Relaxed structures from a DFT study of O at the coincidence interface of Cu(111) with two sheets of graphene

They can include metastable forms and reference structures, such as a clean host or a free molecule. Learned potentials proposed many of the starting structures, and made any amorphous part.

A periodic cell (C52Cu84O), relaxed in r2SCAN+rVV10 with the first 38 atoms held:
137
Lattice="7.5521 4.3602 0 -7.5521 4.3602 0 0 0 22.0995" pbc="T T T"
C -0.976 0.972 15.995
C 1.734 1.643 15.992
C 3.09 1.979 15.993
C -0.589 2.314 15.988
C 0.766 2.649 15.987
C -2.912 2.985 15.992
C -1.557 3.321 15.987
C 3.477 3.32 15.992
C -5.236 3.655 15.992
C 4.833 3.656 15.995
C -3.881 3.991 15.993
C 1.154 3.991 15.98
C 2.509 4.326 15.987
C -6.204 4.662 15.993
C -1.17 4.662 15.98
C 0.186 4.997 15.978
C 5.22 4.997 15.995
C -3.493 5.333 15.992
C -2.138 5.668 15.987
C 2.897 5.668 15.988
C 4.252 6.003 15.995
C 0.573 6.339 15.98
C 1.929 6.674 15.987
C -1.75 7.01 15.988
C -0.395 7.345 15.987
C -0.008 8.686 15.992
Cu -1.072 1.363 19.25
Cu 5.219 3.543 19.25
Cu 3.962 5.725 19.25
Cu 1.446 1.365 19.251
Cu -4.851 3.544 19.251
Cu -2.331 3.541 19.253
Cu 0.188 3.544 19.256
Cu 2.705 3.545 19.253
Cu -3.59 5.722 19.251
Cu -1.074 5.722 19.256
Cu 1.443 5.726 19.256
Cu 0.183 7.905 19.253
Cu -2.322 2.093 1.216
Cu 0.195 2.095 1.22
Cu 2.713 2.094 1.221
Cu -6.1 4.276 1.221
Cu -3.581 4.276 1.217
Cu -1.061 4.276 1.22
Cu 1.456 4.275 1.221
Cu 3.972 4.273 1.221
Cu 6.488 4.275 1.22
Cu -2.322 6.455 1.22
Cu 0.196 6.457 1.221
Cu 2.712 6.454 1.218
Cu -1.061 1.368 3.267
Cu 1.456 1.372 3.269
Cu -4.838 3.549 3.261
Cu -2.319 3.549 3.259
Cu 0.199 3.549 3.268
Cu 2.714 3.548 3.269
Cu 5.235 3.546 3.268
Cu -3.579 5.729 3.267
Cu -1.06 5.729 3.268
Cu 1.456 5.729 3.268
Cu 3.974 5.728 3.26
Cu 0.197 7.908 3.269
Cu 0.201 0.643 5.319
Cu -3.577 2.822 5.303
Cu -1.06 2.824 5.309
Cu 1.459 2.823 5.324
Cu 3.977 2.823 5.319
Cu -4.837 5 5.309
Cu -2.317 5 5.308
Cu 0.2 5.002 5.319
Cu 2.72 5.003 5.311
Cu 5.231 5.002 5.308
Cu -1.058 7.182 5.323
Cu 1.46 7.185 5.311
Cu -2.318 2.099 7.348
Cu -3.572 4.274 7.348
Cu 6.484 4.282 7.349
Cu 0.195 2.108 7.351
Cu 2.719 2.083 7.352
Cu -6.092 4.28 7.366
Cu -1.047 4.282 7.362
Cu 1.478 4.284 7.353
Cu 3.98 4.274 7.366
Cu -2.309 6.443 7.351
Cu 0.217 6.468 7.352
Cu 2.727 6.461 7.354
Cu -1.029 1.361 9.368
Cu 1.444 1.394 9.389
Cu 2.717 3.521 9.389
Cu 5.251 3.522 9.383
Cu -4.928 3.608 9.408
Cu -2.207 3.613 9.392
Cu 0.237 3.561 9.388
Cu 3.981 5.615 9.41
Cu 1.443 5.719 9.377
Cu -3.568 5.757 9.373
Cu -1.029 5.755 9.387
Cu 0.179 7.922 9.386
O -3.557 2.831 10.388
C 0.333 1.344 12.703
C 1.69 1.678 12.694
C -0.636 2.35 12.729
C 2.077 3.021 12.687
C 3.432 3.358 12.7
C -0.247 3.692 12.709
C 1.108 4.028 12.692
C 6.142 4.028 12.706
C 7.499 4.362 12.708
C -1.217 4.698 12.726
C 3.819 4.7 12.749
C -4.895 5.031 12.742
C -3.539 5.367 12.739
C 1.497 5.37 12.724
C -0.829 6.039 12.695
C 0.527 6.375 12.712
C -3.153 6.71 12.698
C -1.797 7.046 12.695
C 0.916 7.716 12.73
C -1.99 2.017 12.797
C -5.281 3.69 12.791
C -2.571 4.361 12.789
C 5.175 5.035 12.754
C 2.851 5.707 12.792
C -4.315 2.686 12.854
C -2.958 3.022 12.853
Cu 0.186 0.639 21.277
Cu -3.589 2.818 21.277
Cu -1.071 2.819 21.278
Cu 1.448 2.818 21.279
Cu 3.964 2.815 21.277
Cu -4.848 4.997 21.277
Cu -2.329 4.996 21.278
Cu 0.19 4.999 21.28
Cu 2.707 4.998 21.278
Cu 5.222 4.997 21.275
Cu -1.071 7.178 21.279
Cu 1.446 7.18 21.278

A periodic cell (C52Cu84O), relaxed in r2SCAN+rVV10 with the first 38 atoms held:
137
Lattice="7.5521 4.3602 0 -7.5521 4.3602 0 0 0 22.0995" pbc="T T T"
C -0.976 0.972 15.995
C 1.734 1.643 15.992
C 3.09 1.979 15.993
C -0.589 2.314 15.988
C 0.766 2.649 15.987
C -2.912 2.985 15.992
C -1.557 3.321 15.987
C 3.477 3.32 15.992
C -5.236 3.655 15.992
C 4.833 3.656 15.995
C -3.881 3.991 15.993
C 1.154 3.991 15.98
C 2.509 4.326 15.987
C -6.204 4.662 15.993
C -1.17 4.662 15.98
C 0.186 4.997 15.978
C 5.22 4.997 15.995
C -3.493 5.333 15.992
C -2.138 5.668 15.987
C 2.897 5.668 15.988
C 4.252 6.003 15.995
C 0.573 6.339 15.98
C 1.929 6.674 15.987
C -1.75 7.01 15.988
C -0.395 7.345 15.987
C -0.008 8.686 15.992
Cu -1.072 1.363 19.25
Cu 5.219 3.543 19.25
Cu 3.962 5.725 19.25
Cu 1.446 1.365 19.251
Cu -4.851 3.544 19.251
Cu -2.331 3.541 19.253
Cu 0.188 3.544 19.256
Cu 2.705 3.545 19.253
Cu -3.59 5.722 19.251
Cu -1.074 5.722 19.256
Cu 1.443 5.726 19.256
Cu 0.183 7.905 19.253
Cu -2.328 2.093 1.219
Cu 0.189 2.094 1.221
Cu 2.708 2.094 1.216
Cu -6.104 4.273 1.217
Cu -3.585 4.272 1.216
Cu -1.068 4.273 1.22
Cu 1.449 4.272 1.221
Cu 3.967 4.273 1.219
Cu 6.485 4.275 1.219
Cu -2.324 6.454 1.219
Cu 0.192 6.454 1.221
Cu 2.708 6.451 1.221
Cu -1.069 1.366 3.268
Cu 1.449 1.367 3.26
Cu -4.844 3.546 3.26
Cu -2.327 3.545 3.267
Cu 0.19 3.55 3.269
Cu 2.708 3.547 3.267
Cu 5.227 3.547 3.267
Cu -3.584 5.727 3.259
Cu -1.067 5.727 3.268
Cu 1.448 5.726 3.269
Cu 3.969 5.724 3.268
Cu 0.19 7.907 3.268
Cu 0.192 0.642 5.309
Cu -3.589 2.819 5.308
Cu -1.067 2.82 5.319
Cu 1.448 2.817 5.308
Cu 3.968 2.817 5.308
Cu -4.844 4.999 5.302
Cu -2.328 5.001 5.309
Cu 0.191 5 5.324
Cu 2.708 5 5.319
Cu 5.226 4.999 5.322
Cu -1.068 7.179 5.319
Cu 1.452 7.179 5.309
Cu -2.339 2.099 7.348
Cu 2.71 2.089 7.347
Cu -6.095 4.277 7.35
Cu -3.587 4.276 7.347
Cu 3.973 4.259 7.349
Cu 6.5 4.285 7.35
Cu 0.19 2.097 7.364
Cu -1.076 4.284 7.353
Cu 1.449 4.26 7.352
Cu 2.709 6.45 7.365
Cu -2.317 6.457 7.362
Cu 0.208 6.46 7.353
Cu -1.095 1.378 9.383
Cu 1.351 1.422 9.402
Cu -4.841 3.432 9.404
Cu -2.304 3.536 9.37
Cu 0.172 3.569 9.39
Cu 2.712 3.571 9.371
Cu 5.254 3.57 9.384
Cu -1.035 5.737 9.39
Cu 1.445 5.698 9.39
Cu 3.977 5.696 9.382
Cu -3.48 5.789 9.395
Cu 0.173 7.896 9.375
O -4.834 5.006 10.387
C -2.052 1.962 12.702
C -0.696 2.296 12.71
C -3.02 2.969 12.739
C 3.369 3.302 12.737
C -0.31 3.638 12.699
C 1.046 3.972 12.703
C 6.081 3.973 12.699
C 7.437 4.308 12.731
C -1.278 4.645 12.707
C 3.757 4.644 12.701
C 5.113 4.98 12.697
C 1.434 5.315 12.697
C 2.789 5.652 12.711
C -0.89 5.986 12.7
C 0.466 6.322 12.702
C -1.86 6.992 12.714
C 0.274 1.29 12.754
C 1.627 1.625 12.818
C -4.377 2.634 12.759
C 2.014 2.965 12.755
C -5.344 3.639 12.819
C -2.634 4.311 12.762
C -3.601 5.316 12.83
C -3.215 6.655 12.765
C 0.855 7.663 12.75
C -4.957 4.98 12.865
Cu 0.186 0.639 21.276
Cu -3.592 2.815 21.277
Cu -1.075 2.817 21.277
Cu 1.444 2.817 21.278
Cu 3.964 2.816 21.277
Cu -4.849 4.997 21.277
Cu -2.332 4.998 21.278
Cu 0.186 4.997 21.281
Cu 2.703 4.995 21.277
Cu 5.22 4.997 21.276
Cu -1.072 7.179 21.278
Cu 1.445 7.178 21.278

A periodic cell (C52Cu83O), relaxed in r2SCAN+rVV10 with the first 38 atoms held:
136
Lattice="7.5521 4.3602 0 -7.5521 4.3602 0 0 0 22.0995" pbc="T T T"
C -0.976 0.972 15.995
C 1.734 1.643 15.992
C 3.09 1.979 15.993
C -0.589 2.314 15.988
C 0.766 2.649 15.987
C -2.912 2.985 15.992
C -1.557 3.321 15.987
C 3.477 3.32 15.992
C -5.236 3.655 15.992
C 4.833 3.656 15.995
C -3.881 3.991 15.993
C 1.154 3.991 15.98
C 2.509 4.326 15.987
C -6.204 4.662 15.993
C -1.17 4.662 15.98
C 0.186 4.997 15.978
C 5.22 4.997 15.995
C -3.493 5.333 15.992
C -2.138 5.668 15.987
C 2.897 5.668 15.988
C 4.252 6.003 15.995
C 0.573 6.339 15.98
C 1.929 6.674 15.987
C -1.75 7.01 15.988
C -0.395 7.345 15.987
C -0.008 8.686 15.992
Cu -1.072 1.363 19.25
Cu 5.219 3.543 19.25
Cu 3.962 5.725 19.25
Cu 1.446 1.365 19.251
Cu -4.851 3.544 19.251
Cu -2.331 3.541 19.253
Cu 0.188 3.544 19.256
Cu 2.705 3.545 19.253
Cu -3.59 5.722 19.251
Cu -1.074 5.722 19.256
Cu 1.443 5.726 19.256
Cu 0.183 7.905 19.253
Cu -2.334 2.1 1.24
Cu 0.186 2.097 1.237
Cu 2.706 2.097 1.233
Cu -6.107 4.277 1.234
Cu -3.587 4.278 1.24
Cu -1.074 4.277 1.242
Cu 1.443 4.276 1.238
Cu 3.962 4.282 1.238
Cu 6.479 4.28 1.234
Cu -2.33 6.46 1.238
Cu 0.183 6.456 1.24
Cu 2.701 6.457 1.238
Cu -1.076 1.377 3.287
Cu 1.452 1.373 3.285
Cu -4.846 3.554 3.29
Cu -2.331 3.554 3.31
Cu 0.182 3.551 3.294
Cu 2.703 3.553 3.284
Cu 5.221 3.559 3.288
Cu -3.586 5.733 3.294
Cu -1.081 5.729 3.301
Cu 1.438 5.731 3.291
Cu 3.959 5.742 3.302
Cu 0.185 7.913 3.284
Cu 0.186 0.658 5.32
Cu 1.446 2.83 5.339
Cu 3.967 2.836 5.337
Cu -4.844 5.01 5.35
Cu 2.699 5.007 5.338
Cu 5.22 5.021 5.347
Cu -1.076 7.188 5.339
Cu 1.442 7.181 5.326
Cu -3.594 2.842 5.378
Cu -1.068 2.823 5.37
Cu -2.349 5.001 5.389
Cu 0.169 4.999 5.353
Cu -6.13 4.255 7.339
Cu -2.336 2.122 7.418
Cu 0.236 2.091 7.416
Cu 2.719 2.126 7.37
Cu -1.1 4.27 7.43
Cu 1.441 4.284 7.382
Cu 3.97 4.299 7.381
Cu 6.497 4.311 7.362
Cu -2.319 6.48 7.391
Cu 0.192 6.456 7.375
Cu 2.688 6.461 7.395
Cu -3.666 4.286 7.485
Cu 1.613 1.22 9.416
Cu -1.02 1.417 9.413
Cu 0.197 3.528 9.431
Cu 2.702 3.588 9.402
Cu 5.276 3.639 9.408
Cu -1.014 5.749 9.426
Cu 1.446 5.725 9.394
Cu 3.97 5.728 9.405
Cu 0.181 7.913 9.368
Cu -2.383 3.576 9.511
Cu -3.448 5.956 9.509
O -4.264 4.284 9.566
C -4.215 2.645 12.648
C -5.183 3.651 12.647
C 1.594 5.327 12.646
C 2.95 5.664 12.65
C 0.626 6.333 12.646
C 1.014 7.675 12.644
C 0.433 1.302 12.657
C 1.788 1.637 12.656
C -1.891 1.973 12.664
C -0.536 2.308 12.66
C -2.86 2.98 12.653
C 2.175 2.979 12.659
C 3.53 3.315 12.67
C -0.148 3.65 12.653
C 1.207 3.986 12.652
C 6.242 3.985 12.671
C -2.473 4.321 12.658
C -1.117 4.657 12.657
C 3.918 4.657 12.667
C -4.796 4.991 12.66
C 5.274 4.992 12.673
C -3.441 5.327 12.666
C -0.73 5.998 12.658
C -3.054 6.669 12.674
C -1.698 7.004 12.672
C 0.045 8.681 12.657
Cu 0.184 0.64 21.285
Cu -3.595 2.819 21.288
Cu -1.077 2.819 21.289
Cu 1.442 2.819 21.288
Cu 3.961 2.819 21.287
Cu -4.851 4.998 21.287
Cu -2.335 5 21.289
Cu 0.182 4.999 21.29
Cu 2.701 4.999 21.287
Cu 5.218 5 21.285
Cu -1.075 7.18 21.286
Cu 1.441 7.179 21.288

A periodic cell (C52Cu84O), relaxed in r2SCAN+rVV10 with the first 38 atoms held:
137
Lattice="7.5521 4.3602 0 -7.5521 4.3602 0 0 0 22.0995" pbc="T T T"
C -0.976 0.972 15.995
C 1.734 1.643 15.992
C 3.09 1.979 15.993
C -0.589 2.314 15.988
C 0.766 2.649 15.987
C -2.912 2.985 15.992
C -1.557 3.321 15.987
C 3.477 3.32 15.992
C -5.236 3.655 15.992
C 4.833 3.656 15.995
C -3.881 3.991 15.993
C 1.154 3.991 15.98
C 2.509 4.326 15.987
C -6.204 4.662 15.993
C -1.17 4.662 15.98
C 0.186 4.997 15.978
C 5.22 4.997 15.995
C -3.493 5.333 15.992
C -2.138 5.668 15.987
C 2.897 5.668 15.988
C 4.252 6.003 15.995
C 0.573 6.339 15.98
C 1.929 6.674 15.987
C -1.75 7.01 15.988
C -0.395 7.345 15.987
C -0.008 8.686 15.992
Cu -1.072 1.363 19.25
Cu 5.219 3.543 19.25
Cu 3.962 5.725 19.25
Cu 1.446 1.365 19.251
Cu -4.851 3.544 19.251
Cu -2.331 3.541 19.253
Cu 0.188 3.544 19.256
Cu 2.705 3.545 19.253
Cu -3.59 5.722 19.251
Cu -1.074 5.722 19.256
Cu 1.443 5.726 19.256
Cu 0.183 7.905 19.253
Cu -2.332 2.089 1.218
Cu 0.187 2.09 1.218
Cu 2.705 2.09 1.222
Cu -6.107 4.271 1.218
Cu -3.589 4.268 1.219
Cu -1.073 4.269 1.224
Cu 1.445 4.271 1.22
Cu 3.963 4.27 1.217
Cu 6.48 4.271 1.217
Cu -2.331 6.45 1.218
Cu 2.703 6.45 1.223
Cu 0.185 6.45 1.219
Cu -1.074 1.361 3.265
Cu 1.443 1.361 3.268
Cu -4.851 3.543 3.266
Cu -2.335 3.54 3.266
Cu 0.186 3.54 3.267
Cu 2.703 3.542 3.265
Cu 5.219 3.541 3.264
Cu -3.59 5.721 3.265
Cu -1.075 5.722 3.267
Cu 1.441 5.721 3.266
Cu 3.961 5.72 3.266
Cu 0.184 7.902 3.265
Cu 0.183 0.634 5.317
Cu -3.595 2.811 5.313
Cu -1.076 2.812 5.312
Cu 1.441 2.813 5.315
Cu 3.956 2.811 5.309
Cu -4.852 4.992 5.315
Cu -2.335 4.99 5.312
Cu 0.181 4.993 5.314
Cu 2.697 4.994 5.312
Cu 5.216 4.993 5.312
Cu -1.077 7.172 5.313
Cu 1.44 7.173 5.311
Cu -3.592 4.264 7.341
Cu 1.441 4.268 7.343
Cu 2.702 6.444 7.35
Cu -2.329 2.086 7.359
Cu 0.18 2.089 7.362
Cu 2.699 2.084 7.351
Cu -6.11 4.261 7.361
Cu -1.076 4.269 7.352
Cu 3.956 4.26 7.354
Cu 6.475 4.266 7.352
Cu -2.34 6.446 7.356
Cu 0.185 6.45 7.359
Cu 1.467 1.372 9.379
Cu -1.071 1.469 9.427
Cu -4.827 3.529 9.383
Cu 2.67 3.528 9.381
Cu 5.111 3.479 9.413
Cu -2.343 3.563 9.382
Cu 0.188 3.566 9.386
Cu -3.614 5.695 9.382
Cu -1.077 5.691 9.377
Cu 1.459 5.699 9.383
Cu 3.932 5.73 9.372
Cu 0.28 7.847 9.423
O 6.463 4.257 10.414
C 1.743 1.659 12.717
C -0.579 2.329 12.749
C -4.259 2.666 12.709
C -2.902 3 12.714
C 2.132 3.001 12.691
C 3.488 3.337 12.722
C -5.227 3.673 12.72
C -0.192 3.67 12.693
C 1.164 4.007 12.682
C -2.515 4.342 12.697
C -1.16 4.679 12.697
C -4.839 5.014 12.708
C -3.483 5.349 12.699
C 1.551 5.35 12.689
C 2.907 5.684 12.709
C -0.773 6.021 12.738
C 0.583 6.357 12.731
C -3.094 6.691 12.739
C 0.389 1.322 12.78
C -1.935 1.993 12.771
C 3.877 4.678 12.751
C 5.23 5.013 12.827
C -1.74 7.027 12.803
C 0.969 7.699 12.774
C 0.003 8.703 12.847
C 6.198 4.006 12.868
Cu 0.184 0.636 21.276
Cu -3.595 2.815 21.277
Cu -1.076 2.814 21.278
Cu 1.445 2.816 21.279
Cu 3.961 2.815 21.277
Cu -4.85 4.997 21.278
Cu -2.334 4.993 21.279
Cu 0.183 4.994 21.281
Cu 2.701 4.996 21.278
Cu 5.218 4.996 21.274
Cu -1.076 7.175 21.277
Cu 1.441 7.176 21.279

A periodic cell (C52Cu84O), relaxed in r2SCAN+rVV10 with the first 38 atoms held:
137
Lattice="7.5521 4.3602 0 -7.5521 4.3602 0 0 0 22.0995" pbc="T T T"
C -0.976 0.972 15.995
C 1.734 1.643 15.992
C 3.09 1.979 15.993
C -0.589 2.314 15.988
C 0.766 2.649 15.987
C -2.912 2.985 15.992
C -1.557 3.321 15.987
C 3.477 3.32 15.992
C -5.236 3.655 15.992
C 4.833 3.656 15.995
C -3.881 3.991 15.993
C 1.154 3.991 15.98
C 2.509 4.326 15.987
C -6.204 4.662 15.993
C -1.17 4.662 15.98
C 0.186 4.997 15.978
C 5.22 4.997 15.995
C -3.493 5.333 15.992
C -2.138 5.668 15.987
C 2.897 5.668 15.988
C 4.252 6.003 15.995
C 0.573 6.339 15.98
C 1.929 6.674 15.987
C -1.75 7.01 15.988
C -0.395 7.345 15.987
C -0.008 8.686 15.992
Cu -1.072 1.363 19.25
Cu 5.219 3.543 19.25
Cu 3.962 5.725 19.25
Cu 1.446 1.365 19.251
Cu -4.851 3.544 19.251
Cu -2.331 3.541 19.253
Cu 0.188 3.544 19.256
Cu 2.705 3.545 19.253
Cu -3.59 5.722 19.251
Cu -1.074 5.722 19.256
Cu 1.443 5.726 19.256
Cu 0.183 7.905 19.253
Cu -2.326 2.088 1.216
Cu 0.192 2.088 1.217
Cu 2.709 2.088 1.217
Cu -6.103 4.268 1.218
Cu -3.586 4.267 1.222
Cu -1.068 4.267 1.218
Cu 1.451 4.268 1.218
Cu 3.968 4.268 1.22
Cu 6.485 4.269 1.216
Cu -2.325 6.447 1.219
Cu 0.19 6.447 1.223
Cu 2.708 6.449 1.219
Cu -1.067 1.359 3.263
Cu 1.45 1.359 3.264
Cu -4.845 3.537 3.265
Cu -2.326 3.538 3.266
Cu 0.191 3.538 3.265
Cu 2.709 3.538 3.266
Cu 5.228 3.538 3.264
Cu -3.585 5.72 3.265
Cu -1.069 5.717 3.266
Cu 1.451 5.717 3.265
Cu 3.968 5.72 3.264
Cu 0.191 7.899 3.265
Cu 0.191 0.628 5.311
Cu -3.587 2.81 5.312
Cu -1.068 2.81 5.312
Cu 1.452 2.81 5.315
Cu 3.969 2.809 5.313
Cu -4.843 4.989 5.309
Cu -2.327 4.988 5.313
Cu 0.192 4.989 5.311
Cu 2.709 4.99 5.314
Cu 5.224 4.988 5.308
Cu -1.067 7.167 5.311
Cu 1.449 7.168 5.311
Cu 0.194 2.081 7.348
Cu 3.969 4.26 7.347
Cu -2.32 6.44 7.341
Cu 2.71 6.443 7.341
Cu -2.325 2.077 7.356
Cu 2.715 2.076 7.356
Cu -6.096 4.265 7.355
Cu -3.58 4.26 7.352
Cu -1.06 4.262 7.36
Cu 1.45 4.264 7.36
Cu 6.484 4.263 7.355
Cu 0.194 6.445 7.351
Cu -1.168 1.296 9.418
Cu 1.555 1.303 9.414
Cu -4.822 3.513 9.382
Cu -2.347 3.545 9.378
Cu 2.741 3.546 9.374
Cu 5.212 3.511 9.377
Cu 0.2 3.636 9.421
Cu -3.553 5.705 9.384
Cu -1.067 5.737 9.383
Cu 1.459 5.737 9.384
Cu 3.941 5.704 9.378
Cu 0.197 7.867 9.374
O 0.192 2.066 10.415
C -4.302 2.679 12.701
C -2.946 3.014 12.734
C 3.441 3.349 12.717
C -5.27 3.685 12.718
C 6.155 4.021 12.742
C -2.56 4.356 12.723
C -1.203 4.689 12.741
C 3.831 4.692 12.71
C -4.885 5.028 12.746
C 5.187 5.027 12.745
C -3.528 5.363 12.709
C 1.506 5.36 12.709
C 2.862 5.697 12.7
C -0.817 6.032 12.706
C 0.539 6.369 12.704
C -3.141 6.704 12.704
C -1.785 7.04 12.701
C 0.926 7.711 12.725
C 1.7 1.672 12.818
C -1.976 2.008 12.791
C 2.087 3.013 12.774
C -0.237 3.684 12.813
C 1.118 4.019 12.771
C 7.511 4.358 12.786
C 0.345 1.336 12.863
C -0.624 2.343 12.864
Cu 0.186 0.635 21.275
Cu -3.592 2.815 21.277
Cu -1.073 2.814 21.276
Cu 1.446 2.815 21.277
Cu 3.964 2.815 21.277
Cu -4.849 4.994 21.277
Cu -2.334 4.993 21.279
Cu 0.185 4.994 21.28
Cu 2.705 4.995 21.278
Cu 5.221 4.995 21.275
Cu -1.073 7.174 21.278
Cu 1.443 7.174 21.279

A periodic cell (C52Cu84O), relaxed in r2SCAN+rVV10 with the first 38 atoms held:
137
Lattice="7.5521 4.3602 0 -7.5521 4.3602 0 0 0 22.0995" pbc="T T T"
C -0.976 0.972 15.995
C 1.734 1.643 15.992
C 3.09 1.979 15.993
C -0.589 2.314 15.988
C 0.766 2.649 15.987
C -2.912 2.985 15.992
C -1.557 3.321 15.987
C 3.477 3.32 15.992
C -5.236 3.655 15.992
C 4.833 3.656 15.995
C -3.881 3.991 15.993
C 1.154 3.991 15.98
C 2.509 4.326 15.987
C -6.204 4.662 15.993
C -1.17 4.662 15.98
C 0.186 4.997 15.978
C 5.22 4.997 15.995
C -3.493 5.333 15.992
C -2.138 5.668 15.987
C 2.897 5.668 15.988
C 4.252 6.003 15.995
C 0.573 6.339 15.98
C 1.929 6.674 15.987
C -1.75 7.01 15.988
C -0.395 7.345 15.987
C -0.008 8.686 15.992
Cu -1.072 1.363 19.25
Cu 5.219 3.543 19.25
Cu 3.962 5.725 19.25
Cu 1.446 1.365 19.251
Cu -4.851 3.544 19.251
Cu -2.331 3.541 19.253
Cu 0.188 3.544 19.256
Cu 2.705 3.545 19.253
Cu -3.59 5.722 19.251
Cu -1.074 5.722 19.256
Cu 1.443 5.726 19.256
Cu 0.183 7.905 19.253
Cu -2.328 2.092 1.216
Cu 0.19 2.093 1.221
Cu 2.708 2.092 1.216
Cu -6.102 4.274 1.216
Cu -3.585 4.273 1.216
Cu -1.068 4.273 1.216
Cu 1.451 4.272 1.218
Cu 3.967 4.272 1.22
Cu 6.484 4.274 1.217
Cu -2.326 6.453 1.216
Cu 0.192 6.454 1.221
Cu 2.709 6.453 1.216
Cu -1.069 1.365 3.262
Cu 1.45 1.366 3.264
Cu -4.844 3.546 3.262
Cu -2.327 3.545 3.262
Cu 0.191 3.548 3.264
Cu 2.707 3.545 3.263
Cu 5.228 3.544 3.262
Cu -3.585 5.725 3.262
Cu -1.067 5.726 3.265
Cu 1.452 5.726 3.263
Cu 3.967 5.726 3.263
Cu 0.192 7.908 3.263
Cu 0.19 0.641 5.309
Cu -3.586 2.817 5.308
Cu -1.067 2.819 5.307
Cu 1.45 2.818 5.311
Cu 3.968 2.818 5.307
Cu -4.845 4.999 5.308
Cu -2.324 4.999 5.311
Cu 0.193 4.999 5.312
Cu 2.709 4.996 5.309
Cu 5.225 4.998 5.309
Cu -1.066 7.179 5.311
Cu 1.448 7.178 5.307
Cu 0.198 2.093 7.348
Cu -3.582 4.273 7.342
Cu 1.455 4.272 7.341
Cu 3.97 4.275 7.346
Cu 6.488 4.275 7.337
Cu 0.193 6.452 7.35
Cu -2.321 2.097 7.352
Cu 2.717 2.094 7.355
Cu -6.1 4.27 7.352
Cu -1.063 4.269 7.356
Cu -2.326 6.456 7.355
Cu 2.706 6.455 7.353
Cu -1.045 1.351 9.374
Cu 1.431 1.382 9.373
Cu -4.936 3.491 9.409
Cu -2.229 3.497 9.411
Cu 0.22 3.541 9.382
Cu 2.708 3.569 9.379
Cu 5.239 3.573 9.376
Cu -1.037 5.743 9.377
Cu 1.435 5.708 9.382
Cu 3.971 5.698 9.369
Cu -3.574 5.833 9.415
Cu 0.171 7.902 9.378
O -3.587 4.268 10.416
C 0.352 1.358 12.71
C 1.71 1.692 12.738
C -0.616 2.365 12.72
C 2.095 3.035 12.71
C 3.45 3.371 12.724
C -0.229 3.707 12.716
C 1.126 4.042 12.69
C 6.161 4.042 12.705
C 7.517 4.377 12.709
C 3.838 4.713 12.719
C 5.193 5.049 12.724
C 1.515 5.384 12.7
C 2.871 5.722 12.733
C -0.81 6.054 12.722
C 0.546 6.39 12.705
C -1.779 7.06 12.729
C 0.935 7.732 12.728
C -1.973 2.031 12.756
C -4.294 2.701 12.804
C -2.939 3.036 12.83
C -5.263 3.707 12.797
C -2.551 4.378 12.848
C -1.2 4.712 12.763
C -4.876 5.049 12.817
C -3.52 5.385 12.845
C -3.135 6.723 12.77
Cu 0.185 0.638 21.276
Cu -3.591 2.816 21.275
Cu -1.074 2.816 21.277
Cu 1.444 2.817 21.278
Cu 3.962 2.816 21.276
Cu -4.849 4.997 21.275
Cu -2.332 4.996 21.276
Cu 0.187 4.998 21.28
Cu 2.704 4.996 21.277
Cu 5.22 4.995 21.275
Cu -1.072 7.178 21.278
Cu 1.444 7.178 21.277
